Relaxed structures from a DFT study of GeH4 adsorbed on hydroxylated monoclinic ZrO2(-111), with 4.5 bridging OH per nm²

They can include metastable forms and reference structures, such as a clean host or a free molecule. Learned potentials proposed many of the starting structures, and made any amorphous part.

A slab (GeH16O78Zr36), relaxed in r2SCAN+rVV10 with the first 45 atoms held:
131
Lattice="11.9703 0 0 -4.9808 11.1149 0 0 0 27" pbc="T T F"
H 0.136 2.003 5.001
H 6.455 5.707 5.001
H 0.808 9.414 5
H 7.439 2.711 5.131
H 1.79 6.416 5.131
H -3.862 10.115 5.135
O -0.314 2.757 5.399
O 6.005 6.461 5.4
O 0.357 10.167 5.4
O 7.946 3.331 5.665
O 2.297 7.037 5.664
O -3.355 10.739 5.665
O 10.665 0.424 6.316
O 5.014 4.129 6.315
O -0.636 7.834 6.316
O 4.149 0.677 6.63
O 8.146 0.699 6.563
Zr 9.684 2.355 6.648
O -1.501 4.382 6.631
O 2.496 4.404 6.561
Zr 4.033 6.059 6.648
O -3.155 8.109 6.562
O 4.819 8.087 6.63
Zr -1.617 9.764 6.647
Zr 3.741 2.632 7.046
Zr -1.91 6.337 7.046
Zr 4.411 10.042 7.046
Zr 6.226 0.108 7.101
Zr 0.575 3.813 7.1
Zr 6.894 7.518 7.101
O 1.75 2.014 7.175
O 8.07 5.719 7.178
O 2.42 9.424 7.178
Zr 0.501 0.4 7.405
Zr 6.821 4.106 7.405
Zr 1.17 7.811 7.405
O 5.89 2.14 7.743
O 0.24 5.845 7.743
O 6.559 9.55 7.743
O -0.659 2.231 8.026
O 5.661 5.936 8.027
O 0.011 9.641 8.027
O 8.57 3.07 8.241
O 2.919 6.775 8.241
O -2.731 10.48 8.24
O 3.797 3.012 8.988
O -1.853 6.719 8.987
O 4.466 10.424 8.99
O 6.688 0.196 9.32
O 1.036 3.9 9.316
O 7.354 7.607 9.318
O 0.242 0.316 9.546
O 6.561 4.019 9.546
O 0.911 7.726 9.546
Zr 5.563 2.03 9.844
Zr -0.088 5.735 9.843
Zr 6.229 9.442 9.848
O 4.247 0.464 10.01
O -1.404 4.169 10.008
O 4.915 7.873 10.012
Zr -0.283 2.34 10.169
Zr 6.036 6.045 10.169
Zr 0.388 9.751 10.171
Zr 8.62 3.558 10.261
Zr 2.968 7.261 10.262
Zr -2.681 10.967 10.261
O 9.742 1.727 10.421
O 4.091 5.429 10.419
O -1.558 9.136 10.421
Zr 8.43 0.158 10.592
Zr 2.774 3.863 10.585
Zr -2.876 7.57 10.583
O 1.777 1.875 10.884
O 8.096 5.582 10.881
O 2.446 9.285 10.888
O 7.304 1.994 11.116
O 1.651 5.697 11.111
O -3.998 9.406 11.11
O 4.54 2.879 11.441
O -1.111 6.585 11.44
O 5.209 10.29 11.448
O -0.221 2.844 12.192
O 6.093 6.537 12.194
O 0.443 10.249 12.198
O 8.995 3.67 12.393
O 3.344 7.36 12.394
O -2.304 11.072 12.395
O 8.097 0.049 12.7
O 2.446 3.753 12.691
O -3.204 7.46 12.687
Zr 1.527 1.78 13.023
Zr 7.847 5.488 13.021
Zr 2.196 9.189 13.025
O 0.267 0.179 13.249
Zr 7.765 2.089 13.325
O 6.589 3.884 13.255
Zr 2.116 5.789 13.327
O 0.938 7.588 13.254
Zr -3.537 9.496 13.324
Zr 4.601 3.26 13.379
Zr -1.05 6.969 13.377
Zr 5.27 10.672 13.397
O 9.84 1.533 13.779
Zr -1.348 3.551 13.778
O 4.189 5.218 13.798
Zr 4.97 7.242 13.784
O -1.463 8.927 13.799
Zr -0.681 10.95 13.789
O 5.844 1.494 13.872
O 0.193 5.199 13.869
O 6.515 8.894 13.856
O 3.324 1.762 14.118
O -2.325 5.474 14.116
O 3.994 9.16 14.111
O 0.386 2.561 14.766
O 6.713 6.268 14.765
O 1.062 9.971 14.765
O 8.653 3.148 15.03
O 2.995 6.84 15.032
O -2.662 10.55 15.03
H 0.896 3.19 15.288
H 7.221 6.903 15.28
H 1.577 10.598 15.285
H 1.863 0.188 15.423
H 8.2 3.9 15.427
H 2.54 7.592 15.428
H 5.819 10.824 15.815
H 8.423 0.339 16.227
Ge 9.823 0.332 16.821
H 10.284 1.733 17.157
H 4.861 10.544 18.049

A slab (GeH16O78Zr36), relaxed in r2SCAN+rVV10 with the first 45 atoms held:
131
Lattice="11.9703 0 0 -4.9808 11.1149 0 0 0 27" pbc="T T F"
H 0.136 2.003 5.001
H 6.455 5.707 5.001
H 0.808 9.414 5
H 7.439 2.711 5.131
H 1.79 6.416 5.131
H -3.862 10.115 5.135
O -0.314 2.757 5.399
O 6.005 6.461 5.4
O 0.357 10.167 5.4
O 7.946 3.331 5.665
O 2.297 7.037 5.664
O -3.355 10.739 5.665
O 10.665 0.424 6.316
O 5.014 4.129 6.315
O -0.636 7.834 6.316
O 4.149 0.677 6.63
O 8.146 0.699 6.563
Zr 9.684 2.355 6.648
O -1.501 4.382 6.631
O 2.496 4.404 6.561
Zr 4.033 6.059 6.648
O -3.155 8.109 6.562
O 4.819 8.087 6.63
Zr -1.617 9.764 6.647
Zr 3.741 2.632 7.046
Zr -1.91 6.337 7.046
Zr 4.411 10.042 7.046
Zr 6.226 0.108 7.101
Zr 0.575 3.813 7.1
Zr 6.894 7.518 7.101
O 1.75 2.014 7.175
O 8.07 5.719 7.178
O 2.42 9.424 7.178
Zr 0.501 0.4 7.405
Zr 6.821 4.106 7.405
Zr 1.17 7.811 7.405
O 5.89 2.14 7.743
O 0.24 5.845 7.743
O 6.559 9.55 7.743
O -0.659 2.231 8.026
O 5.661 5.936 8.027
O 0.011 9.641 8.027
O 8.57 3.07 8.241
O 2.919 6.775 8.241
O -2.731 10.48 8.24
O 3.797 3.012 8.988
O -1.853 6.72 8.987
O 4.466 10.424 8.99
O 6.688 0.196 9.32
O 1.036 3.9 9.316
O 7.353 7.607 9.318
O 0.242 0.316 9.545
O 6.561 4.019 9.546
O 0.911 7.725 9.546
Zr 5.563 2.03 9.844
Zr -0.088 5.735 9.843
Zr 6.228 9.443 9.848
O 4.247 0.464 10.01
O -1.405 4.169 10.008
O 4.914 7.873 10.012
Zr -0.283 2.34 10.169
Zr 6.036 6.045 10.169
Zr 0.387 9.751 10.171
Zr 8.62 3.558 10.261
Zr 2.968 7.261 10.262
Zr -2.681 10.967 10.261
O 9.743 1.727 10.421
O 4.091 5.429 10.418
O -1.558 9.136 10.421
Zr 8.429 0.158 10.592
Zr 2.774 3.863 10.585
Zr -2.877 7.57 10.583
O 1.777 1.875 10.884
O 8.096 5.582 10.881
O 2.446 9.285 10.887
O 7.304 1.994 11.116
O 1.651 5.697 11.111
O -3.998 9.406 11.11
O 4.54 2.88 11.441
O -1.112 6.585 11.439
O 5.209 10.29 11.447
O -0.22 2.845 12.192
O 6.093 6.537 12.195
O 0.443 10.248 12.198
O 8.995 3.671 12.392
O 3.344 7.359 12.394
O -2.304 11.072 12.395
O 8.096 0.048 12.7
O 2.446 3.753 12.691
O -3.204 7.461 12.686
Zr 1.527 1.78 13.023
Zr 7.847 5.488 13.021
Zr 2.196 9.189 13.024
O 0.267 0.179 13.25
Zr 7.765 2.089 13.325
O 6.59 3.884 13.257
Zr 2.116 5.789 13.327
O 0.938 7.587 13.253
Zr -3.538 9.496 13.324
Zr 4.601 3.259 13.379
Zr -1.05 6.969 13.376
Zr 5.27 10.673 13.397
O 9.841 1.533 13.775
Zr -1.347 3.552 13.777
O 4.189 5.218 13.798
Zr 4.97 7.242 13.784
O -1.463 8.927 13.799
Zr -0.681 10.95 13.788
O 5.844 1.494 13.871
O 0.193 5.199 13.868
O 6.515 8.894 13.854
O 3.324 1.762 14.118
O -2.326 5.474 14.116
O 3.993 9.16 14.111
O 0.386 2.561 14.767
O 6.714 6.269 14.765
O 1.061 9.97 14.764
O 8.656 3.147 15.031
O 2.995 6.84 15.032
O -2.661 10.55 15.031
H 0.897 3.191 15.286
H 7.224 6.902 15.281
H 1.578 10.594 15.285
H 1.864 0.188 15.424
H 8.204 3.899 15.429
H 2.539 7.591 15.427
H 5.801 10.824 15.816
H 8.392 0.328 16.173
Ge 9.771 0.291 16.814
H 10.219 1.678 17.22
H 4.766 10.454 18.003

A slab (GeH16O78Zr36), relaxed in r2SCAN+rVV10 with the first 45 atoms held:
131
Lattice="11.9703 0 0 -4.9808 11.1149 0 0 0 27" pbc="T T F"
H 0.136 2.003 5.001
H 6.455 5.707 5.001
H 0.808 9.414 5
H 7.439 2.711 5.131
H 1.79 6.416 5.131
H -3.862 10.115 5.135
O -0.314 2.757 5.399
O 6.005 6.461 5.4
O 0.357 10.167 5.4
O 7.946 3.331 5.665
O 2.297 7.037 5.664
O -3.355 10.739 5.665
O 10.665 0.424 6.316
O 5.014 4.129 6.315
O -0.636 7.834 6.316
O 4.149 0.677 6.63
O 8.146 0.699 6.563
Zr 9.684 2.355 6.648
O -1.501 4.382 6.631
O 2.496 4.404 6.561
Zr 4.033 6.059 6.648
O -3.155 8.109 6.562
O 4.819 8.087 6.63
Zr -1.617 9.764 6.647
Zr 3.741 2.632 7.046
Zr -1.91 6.337 7.046
Zr 4.411 10.042 7.046
Zr 6.226 0.108 7.101
Zr 0.575 3.813 7.1
Zr 6.894 7.518 7.101
O 1.75 2.014 7.175
O 8.07 5.719 7.178
O 2.42 9.424 7.178
Zr 0.501 0.4 7.405
Zr 6.821 4.106 7.405
Zr 1.17 7.811 7.405
O 5.89 2.14 7.743
O 0.24 5.845 7.743
O 6.559 9.55 7.743
O -0.659 2.231 8.026
O 5.661 5.936 8.027
O 0.011 9.641 8.027
O 8.57 3.07 8.241
O 2.919 6.775 8.241
O -2.731 10.48 8.24
O 3.797 3.012 8.988
O -1.853 6.72 8.987
O 4.466 10.424 8.99
O 6.688 0.196 9.32
O 1.036 3.9 9.316
O 7.353 7.607 9.318
O 0.242 0.316 9.545
O 6.561 4.019 9.546
O 0.911 7.726 9.546
Zr 5.563 2.03 9.844
Zr -0.088 5.735 9.843
Zr 6.228 9.443 9.848
O 4.247 0.464 10.01
O -1.405 4.169 10.008
O 4.915 7.873 10.012
Zr -0.283 2.34 10.169
Zr 6.036 6.045 10.169
Zr 0.388 9.751 10.171
Zr 8.62 3.558 10.261
Zr 2.968 7.261 10.262
Zr -2.681 10.967 10.261
O 9.743 1.727 10.421
O 4.091 5.429 10.418
O -1.558 9.136 10.421
Zr 8.429 0.158 10.592
Zr 2.774 3.863 10.585
Zr -2.877 7.57 10.582
O 1.777 1.875 10.884
O 8.096 5.582 10.881
O 2.446 9.285 10.887
O 7.304 1.994 11.116
O 1.651 5.697 11.111
O -3.998 9.406 11.11
O 4.54 2.88 11.441
O -1.112 6.585 11.439
O 5.209 10.29 11.448
O -0.22 2.846 12.192
O 6.093 6.537 12.195
O 0.443 10.248 12.197
O 8.995 3.671 12.392
O 3.344 7.36 12.394
O -2.304 11.072 12.395
O 8.096 0.049 12.7
O 2.446 3.753 12.691
O -3.204 7.461 12.686
Zr 1.527 1.78 13.023
Zr 7.847 5.488 13.021
Zr 2.197 9.189 13.025
O 0.267 0.18 13.249
Zr 7.765 2.089 13.325
O 6.589 3.884 13.256
Zr 2.116 5.789 13.327
O 0.938 7.587 13.253
Zr -3.537 9.496 13.323
Zr 4.601 3.26 13.379
Zr -1.05 6.97 13.377
Zr 5.27 10.673 13.397
O 9.841 1.533 13.775
Zr -1.347 3.552 13.777
O 4.189 5.218 13.798
Zr 4.97 7.243 13.784
O -1.463 8.927 13.799
Zr -0.68 10.95 13.788
O 5.844 1.494 13.871
O 0.193 5.199 13.868
O 6.515 8.894 13.854
O 3.324 1.762 14.118
O -2.326 5.474 14.116
O 3.994 9.16 14.111
O 0.386 2.561 14.766
O 6.714 6.268 14.764
O 1.061 9.97 14.764
O 8.655 3.147 15.031
O 2.995 6.84 15.032
O -2.661 10.55 15.03
H 0.897 3.19 15.287
H 7.224 6.901 15.281
H 1.578 10.596 15.285
H 1.865 0.189 15.423
H 8.202 3.9 15.428
H 2.54 7.592 15.427
H 5.81 10.826 15.815
H 8.402 0.328 16.181
Ge 9.784 0.297 16.814
H 10.232 1.687 17.211
H 4.787 10.467 18.009

A slab (GeH16O78Zr36), relaxed in r2SCAN+rVV10 with the first 45 atoms held:
131
Lattice="11.9703 0 0 -4.9808 11.1149 0 0 0 27" pbc="T T F"
H 0.136 2.003 5.001
H 6.455 5.707 5.001
H 0.808 9.414 5
H 7.439 2.711 5.131
H 1.79 6.416 5.131
H -3.862 10.115 5.135
O -0.314 2.757 5.399
O 6.005 6.461 5.4
O 0.357 10.167 5.4
O 7.946 3.331 5.665
O 2.297 7.037 5.664
O -3.355 10.739 5.665
O 10.665 0.424 6.316
O 5.014 4.129 6.315
O -0.636 7.834 6.316
O 4.149 0.677 6.63
O 8.146 0.699 6.563
Zr 9.684 2.355 6.648
O -1.501 4.382 6.631
O 2.496 4.404 6.561
Zr 4.033 6.059 6.648
O -3.155 8.109 6.562
O 4.819 8.087 6.63
Zr -1.617 9.764 6.647
Zr 3.741 2.632 7.046
Zr -1.91 6.337 7.046
Zr 4.411 10.042 7.046
Zr 6.226 0.108 7.101
Zr 0.575 3.813 7.1
Zr 6.894 7.518 7.101
O 1.75 2.014 7.175
O 8.07 5.719 7.178
O 2.42 9.424 7.178
Zr 0.501 0.4 7.405
Zr 6.821 4.106 7.405
Zr 1.17 7.811 7.405
O 5.89 2.14 7.743
O 0.24 5.845 7.743
O 6.559 9.55 7.743
O -0.659 2.231 8.026
O 5.661 5.936 8.027
O 0.011 9.641 8.027
O 8.57 3.07 8.241
O 2.919 6.775 8.241
O -2.731 10.48 8.24
O 3.797 3.012 8.988
O -1.853 6.72 8.987
O 4.466 10.424 8.99
O 6.688 0.196 9.32
O 1.036 3.9 9.316
O 7.353 7.607 9.318
O 0.242 0.316 9.546
O 6.561 4.019 9.546
O 0.911 7.726 9.546
Zr 5.563 2.03 9.844
Zr -0.088 5.735 9.843
Zr 6.228 9.443 9.848
O 4.247 0.464 10.01
O -1.405 4.169 10.008
O 4.915 7.873 10.012
Zr -0.283 2.34 10.169
Zr 6.036 6.045 10.169
Zr 0.387 9.751 10.171
Zr 8.62 3.558 10.261
Zr 2.968 7.261 10.262
Zr -2.681 10.967 10.261
O 9.743 1.727 10.422
O 4.091 5.429 10.418
O -1.558 9.136 10.421
Zr 8.429 0.158 10.592
Zr 2.774 3.863 10.585
Zr -2.877 7.57 10.583
O 1.777 1.875 10.884
O 8.096 5.582 10.881
O 2.446 9.285 10.887
O 7.304 1.994 11.116
O 1.651 5.697 11.111
O -3.998 9.406 11.11
O 4.54 2.88 11.441
O -1.112 6.584 11.44
O 5.209 10.29 11.447
O -0.219 2.845 12.192
O 6.093 6.537 12.195
O 0.443 10.248 12.198
O 8.995 3.671 12.392
O 3.344 7.36 12.394
O -2.304 11.072 12.395
O 8.096 0.049 12.7
O 2.446 3.753 12.691
O -3.204 7.461 12.686
Zr 1.527 1.78 13.023
Zr 7.847 5.488 13.021
Zr 2.196 9.189 13.024
O 0.267 0.18 13.25
Zr 7.766 2.089 13.325
O 6.59 3.884 13.257
Zr 2.116 5.789 13.327
O 0.938 7.587 13.253
Zr -3.537 9.496 13.324
Zr 4.602 3.26 13.379
Zr -1.05 6.97 13.377
Zr 5.27 10.673 13.396
O 9.842 1.533 13.774
Zr -1.347 3.552 13.777
O 4.189 5.218 13.799
Zr 4.97 7.243 13.784
O -1.463 8.927 13.799
Zr -0.68 10.95 13.788
O 5.845 1.494 13.871
O 0.193 5.199 13.868
O 6.515 8.895 13.854
O 3.324 1.763 14.118
O -2.326 5.474 14.116
O 3.994 9.16 14.111
O 0.386 2.562 14.766
O 6.714 6.269 14.764
O 1.061 9.97 14.764
O 8.656 3.146 15.031
O 2.995 6.84 15.032
O -2.66 10.55 15.031
H 0.897 3.192 15.286
H 7.224 6.902 15.28
H 1.578 10.594 15.286
H 1.866 0.189 15.424
H 8.204 3.899 15.428
H 2.54 7.593 15.427
H 5.797 10.82 15.819
H 8.389 0.33 16.175
Ge 9.768 0.289 16.816
H 10.219 1.675 17.223
H 4.76 10.453 18.006
